Relaxed crystal structures

KAl3Si3O10(OH)2 (Cc), relaxed in r2SCAN:
{"group": "Cc", "cell": {"a": 5.175, "b": 8.994, "c": 20.257, "beta": 96.06}, "sites": [["K", "4a", 0.0009, 0.096, -0.0022], ["Al", "4a", 0.033, 0.4238, 0.1099], ["Al", "4a", 0.2483, 0.4164, 0.7411], ["Al", "4a", 0.2502, 0.0806, 0.7409], ["H", "4a", 0.1026, 0.1335, 0.1653], ["H", "4a", 0.3617, 0.3442, 0.291], ["Si", "4a", 0.0471, 0.2479, 0.608], ["Si", "4a", 0.4446, 0.2585, 0.8774], ["Si", "4a", 0.4582, 0.071, 0.3776], ["O", "4a", 0.0353, 0.4461, 0.1956], ["O", "4a", 0.0395, 0.0613, 0.1948], ["O", "4a", 0.113, 0.4069, 0.5766], ["O", "4a", 0.1229, 0.2489, 0.6898], ["O", "4a", 0.2193, 0.1231, 0.5757], ["O", "4a", 0.2278, 0.1725, 0.4024], ["O", "4a", 0.2293, 0.3563, 0.9114], ["O", "4a", 0.239, 0.281, 0.0913], ["O", "4a", 0.3835, 0.2519, 0.798], ["O", "4a", 0.4387, 0.0934, 0.9102], ["O", "4a", 0.4549, 0.0623, 0.2987], ["O", "4a", 0.4571, 0.4366, 0.2934]]}

Mg5Si2O8F2 (P21/c), relaxed in r2SCAN:
{"group": "P2_1/c", "cell": {"a": 7.784, "b": 4.726, "c": 10.232, "beta": 109.22}, "sites": [["Mg", "2a", 0, 0, 0], ["Mg", "4e", 0.1983, 0.0077, 0.3282], ["Mg", "4e", 0.4202, 0.0077, 0.1128], ["Si", "4e", 0.2041, 0.5768, 0.1443], ["O", "4e", 0.026, 0.725, 0.1678], ["O", "4e", 0.2066, 0.2353, 0.1453], ["O", "4e", 0.2079, 0.7218, 0.9991], ["O", "4e", 0.3762, 0.731, 0.2604], ["F", "4e", 0.3944, 0.2235, 0.9399]]}

SiC4H8Br4 (P-421c), relaxed in r2SCAN:
{"group": "P-42_1c", "cell": {"a": 8.828, "c": 6.896}, "sites": [["Si", "2a", 0, 0, 0], ["C", "8e", 0.0933, 0.1473, 0.1554], ["H", "8e", 0.0163, 0.1975, 0.2607], ["H", "8e", 0.1468, 0.2366, 0.071], ["Br", "8e", 0.0564, 0.7418, 0.6918]]}

SiC4H8Br4 (P21/m), relaxed in r2SCAN:
{"group": "P2_1/m", "cell": {"a": 8.627, "b": 7.795, "c": 10.522, "beta": 102.27}, "sites": [["Si", "2e", 0.1525, 0.25, 0.4258], ["C", "2e", 0.161, 0.25, 0.6031], ["C", "2e", 0.326, 0.25, 0.8328], ["C", "2e", 0.3289, 0.25, 0.6878], ["C", "2e", 0.4929, 0.25, 0.9137], ["H", "4f", 0.0947, 0.1374, 0.6239], ["H", "4f", 0.2623, 0.1369, 0.8558], ["H", "4f", 0.3936, 0.1372, 0.6654], ["H", "4f", 0.4414, 0.6352, 0.1008], ["Br", "2e", 0.4908, 0.25, 0.101], ["Br", "2e", 0.9031, 0.25, 0.3155], ["Br", "4f", 0.271, 0.0188, 0.3691]]}

Mg4SiS6 (Cc), relaxed in r2SCAN:
{"group": "Cc", "cell": {"a": 12.115, "b": 6.878, "c": 12.183, "beta": 110.7}, "sites": [["Mg", "4a", 0, 0.0857, 0], ["Mg", "4a", 0.1338, 0.3139, 0.3487], ["Mg", "4a", 0.3211, 0.385, 0.6918], ["Mg", "4a", 0.3477, 0.1105, 0.0028], ["Si", "4a", 0.0698, 0.2233, 0.7528], ["S", "4a", 0.1182, 0.472, 0.6771], ["S", "4a", 0.1373, 0.032, 0.206], ["S", "4a", 0.1434, 0.2693, 0.9368], ["S", "4a", 0.3236, 0.2433, 0.5073], ["S", "4a", 0.3843, 0.2693, 0.1959], ["S", "4a", 0.4514, 0.277, 0.8871]]}

Na5SiP3 (P21/c), relaxed in r2SCAN:
{"group": "P2_1/c", "cell": {"a": 7.892, "b": 7.275, "c": 15.196, "beta": 120.67}, "sites": [["Na", "4e", 0.0541, 0.0076, 0.2427], ["Na", "4e", 0.2434, 0.5268, 0.5811], ["Na", "4e", 0.3369, 0.6556, 0.2583], ["Na", "4e", 0.3411, 0.1633, 0.9187], ["Na", "4e", 0.4131, 0.0156, 0.5881], ["Si", "4e", 0.0109, 0.1385, 0.5834], ["P", "4e", 0.019, 0.181, 0.4348], ["P", "4e", 0.2596, 0.7422, 0.4207], ["P", "4e", 0.2972, 0.2291, 0.7212]]}

SiS2 (I-42d), relaxed in r2SCAN:
{"group": "I-42d", "cell": {"a": 5.553, "c": 8.694}, "sites": [["Si", "4a", 0, 0, 0], ["S", "8d", 0.2178, 0.25, 0.125]]}
